Relaxed crystal structures

BaIrPtAs2 (I-4m2), relaxed in r2SCAN:
{"group": "I-4m2", "cell": {"a": 4.058, "c": 13.197}, "sites": [["Ba", "2a", 0, 0, 0], ["Ir", "2c", 0, 0.5, 0.25], ["Pt", "2d", 0, 0.5, 0.75], ["As", "4e", 0, 0, 0.3605]]}

KIrAs (P4/nmm), relaxed in r2SCAN:
{"group": "P4/nmm", "origin": 2, "cell": {"a": 4.043, "c": 10.534}, "sites": [["K", "2c", 0.25, 0.25, 0.7036], ["Ir", "2a", 0.75, 0.25, 0], ["As", "2c", 0.25, 0.25, 0.132]]}

CsIrPtAs2 (I-4m2), relaxed in r2SCAN:
{"group": "I-4m2", "cell": {"a": 4.011, "c": 14.983}, "sites": [["Cs", "2a", 0, 0, 0], ["Ir", "2c", 0, 0.5, 0.25], ["Pt", "2d", 0, 0.5, 0.75], ["As", "4e", 0, 0, 0.3477]]}

SrIr2GeAs (I4mm), relaxed in r2SCAN:
{"group": "I4mm", "cell": {"a": 4.113, "c": 11.825}, "sites": [["Sr", "2a", 0, 0, 0], ["Ir", "4b", 0, 0.5, 0.2527], ["As", "2a", 0, 0, 0.3648], ["Ge", "2a", 0, 0, 0.6384]]}

BaIrAs (P-6m2), relaxed in r2SCAN:
{"group": "P-6m2", "cell": {"a": 4.224, "c": 4.951}, "sites": [["Ba", "1a", 0, 0, 0], ["Ir", "1d", "1/3", "2/3", 0.5], ["As", "1f", "2/3", "1/3", 0.5]]}

BaRhIrAs2 (I-4m2), relaxed in r2SCAN:
{"group": "I-4m2", "cell": {"a": 4.055, "c": 13.035}, "sites": [["Ba", "2a", 0, 0, 0], ["Ir", "2c", 0, 0.5, 0.25], ["Rh", "2d", 0, 0.5, 0.75], ["As", "4e", 0, 0, 0.3558]]}

SrRhIrAs2 (I-4m2), relaxed in r2SCAN:
{"group": "I-4m2", "cell": {"a": 4.042, "c": 12.278}, "sites": [["Sr", "2a", 0, 0, 0], ["Ir", "2c", 0, 0.5, 0.25], ["Rh", "2d", 0, 0.5, 0.75], ["As", "4e", 0, 0, 0.3633]]}
